Relaxed structures from a DFT study of these cases:
- rutile TiO2 with 2 In for Ti and 2 Sb for Ti in 8 formula units; lowest arrangement found, stress-free
- anatase TiO2 with 2 In for Ti and 2 Sb for Ti in 8 formula units; lowest arrangement found, stress-free
- α-PbO2-type TiO2 with 2 In for Ti and 2 Sb for Ti in 8 formula units; lowest arrangement found, stress-free

They can include metastable forms, forms that only their symmetry keeps from distorting, and reference structures, such as a clean host or a free molecule. Many lattices were held, and may come from another functional. Learned potentials proposed many of the starting structures, and made any amorphous part.

A crystal, started in the rutile structure (InTi2SbO8), loosely relaxed in PBEsol with the lattice free:
{"group": "Cm", "cell": {"a": 14.053, "b": 6.569, "c": 6.713, "beta": 118.32}, "sites": [["In", "2a", 0.121, 0.5, 0.1202], ["In", "2a", 0.1273, 0, 0.6277], ["O", "2a", 0.1229, 0.5, 0.441], ["O", "2a", 0.1238, 0.5, 0.8068], ["O", "2a", 0.1261, 0, 0.3076], ["O", "2a", 0.1277, 0, 0.9481], ["O", "2a", 0.375, 0.5, 0.6794], ["O", "2a", 0.3757, 0, 0.1884], ["O", "2a", 0.3762, 0.5, 0.0746], ["O", "2a", 0.3774, 0, 0.5702], ["O", "4b", 0.2569, 0.2955, 0.2589], ["O", "4b", 0.2615, 0.1988, 0.7624], ["O", "4b", 0.487, 0.2072, 0.9869], ["O", "4b", 0.4919, 0.2978, 0.4933], ["Sb", "2a", 0.2515, 0.5, 0.7538], ["Sb", "2a", 0.3741, 0.5, 0.3773], ["Ti", "2a", 0.0128, 0, 0.0212], ["Ti", "2a", 0.2537, 0, 0.2384], ["Ti", "2a", 0.381, 0, 0.8538], ["Ti", "2a", 0.4924, 0, 0.4822]]}

A crystal, started in the rutile structure (InTi2SbO8), loosely relaxed in PBEsol with the lattice free:
{"group": "Cm", "cell": {"a": 14.047, "b": 6.615, "c": 6.705, "beta": 118.37}, "sites": [["In", "2a", 0.1199, 0.5, 0.1248], ["In", "2a", 0.3765, 0.5, 0.3752], ["O", "2a", 0.1214, 0, 0.3135], ["O", "2a", 0.1231, 0, 0.9287], ["O", "2a", 0.126, 0.5, 0.4473], ["O", "2a", 0.1269, 0.5, 0.8129], ["O", "2a", 0.3702, 0.5, 0.6875], ["O", "2a", 0.3708, 0.5, 0.0528], ["O", "2a", 0.3766, 0, 0.1792], ["O", "2a", 0.3792, 0, 0.5668], ["O", "4b", 0.0112, 0.2029, 0.5121], ["O", "4b", 0.2486, 0.2922, 0.2501], ["O", "4b", 0.2517, 0.1943, 0.7493], ["O", "4b", 0.4838, 0.2037, 0.9819], ["Sb", "2a", 0.1291, 0, 0.6286], ["Sb", "2a", 0.2509, 0, 0.2496], ["Ti", "2a", 0.0087, 0.5, 0.5298], ["Ti", "2a", 0.2458, 0.5, 0.7349], ["Ti", "2a", 0.3805, 0, 0.8967], ["Ti", "2a", 0.4815, 0.5, 0.9855]]}

A crystal, started in the rutile structure (InTi2SbO8), relaxed in PBEsol with the lattice free:
{"group": "Cm", "cell": {"a": 6.67, "b": 6.596, "c": 6.177, "beta": 90.15}, "sites": [["In", "2a", 0.4991, 0.5, 0.499], ["O", "2a", 0.1798, 0.5, 0.5023], ["O", "2a", 0.1984, 0.5, 0.9935], ["O", "2a", 0.3083, 0, 0.9989], ["O", "2a", 0.3195, 0, 0.4981], ["O", "4b", 0.0016, 0.205, 0.2332], ["O", "4b", 0.0023, 0.2042, 0.7644], ["Sb", "2a", 0.0042, 0, 0.9987], ["Ti", "2a", 0.0111, 0.5, 0.7586], ["Ti", "2a", 0.4921, 0, 0.2675]]}

A crystal, started in the rutile structure (InTi2SbO8), relaxed in r2SCAN+rVV10 with the lattice free:
{"group": "C2/m", "cell": {"a": 6.638, "b": 6.574, "c": 6.176, "beta": 90.16}, "sites": [["In", "2d", 0, 0.5, 0.5], ["O", "4i", 0.1804, 0, 0.502], ["O", "4i", 0.1961, 0, 0.9976], ["O", "8j", 0.0002, 0.2958, 0.7664], ["Sb", "2b", 0, 0.5, 0], ["Ti", "4i", 0.0094, 0, 0.7456]]}

A crystal, started in the rutile structure (InTi2SbO8), relaxed in LDA with the lattice free:
{"group": "Cmmm", "cell": {"a": 6.547, "b": 6.594, "c": 6.12}, "sites": [["In", "2a", 0, 0, 0], ["O", "4i", 0, 0.3197, 0], ["O", "4j", 0, 0.3055, 0.5], ["O", "8o", 0.205, 0, 0.2654], ["Sb", "2d", 0, 0, 0.5], ["Ti", "4l", 0, 0.5, 0.2453]]}

A crystal, started in the columbite structure (InTi2SbO8), loosely relaxed in PBEsol with the lattice free:
{"group": "P2", "cell": {"a": 4.652, "b": 5.637, "c": 5.073, "beta": 91.12}, "sites": [["In", "1d", 0.5, 0.6851, 0.5], ["O", "2e", 0.2009, 0.9013, 0.6865], ["O", "2e", 0.2379, 0.1122, 0.178], ["O", "2e", 0.2621, 0.6101, 0.1445], ["O", "2e", 0.2643, 0.3737, 0.6694], ["Sb", "1c", 0.5, 0.3363, 0], ["Ti", "1a", 0, 0.8365, 0], ["Ti", "1b", 0, 0.1591, 0.5]]}

A crystal, started in the columbite structure (InTi2SbO8), relaxed in PBEsol with the lattice free:
{"group": "C2/c", "cell": {"a": 9.291, "b": 11.265, "c": 5.081, "beta": 91.4}, "sites": [["In", "4e", 0, 0.3468, 0.75], ["O", "8f", 0.1152, 0.1877, 0.5832], ["O", "8f", 0.1212, 0.3059, 0.1051], ["O", "8f", 0.1331, 0.0585, 0.0841], ["O", "8f", 0.1465, 0.4539, 0.5481], ["Sb", "4e", 0, 0.1712, 0.25], ["Ti", "8f", 0.2466, 0.0803, 0.7516]]}

A crystal, started in the columbite structure (InTi2SbO8), loosely relaxed in r2SCAN+rVV10 with the lattice free:
{"group": "C2/c", "cell": {"a": 9.275, "b": 11.23, "c": 5.074, "beta": 91.48}, "sites": [["In", "4e", 0, 0.3483, 0.75], ["O", "8f", 0.1149, 0.1885, 0.5823], ["O", "8f", 0.1211, 0.3053, 0.1043], ["O", "8f", 0.1321, 0.0589, 0.0858], ["O", "8f", 0.1461, 0.4544, 0.5455], ["Sb", "4e", 0, 0.1718, 0.25], ["Ti", "8f", 0.2459, 0.081, 0.7525]]}

A crystal, started in the columbite structure (InTi2SbO8), loosely relaxed in LDA with the lattice free:
{"group": "C2/c", "cell": {"a": 9.214, "b": 11.169, "c": 5.038, "beta": 91.4}, "sites": [["In", "4e", 0, 0.3469, 0.75], ["O", "8f", 0.1152, 0.1879, 0.5837], ["O", "8f", 0.1213, 0.3056, 0.1049], ["O", "8f", 0.133, 0.058, 0.0838], ["O", "8f", 0.146, 0.4539, 0.5484], ["Sb", "4e", 0, 0.171, 0.25], ["Ti", "8f", 0.2468, 0.0803, 0.7525]]}
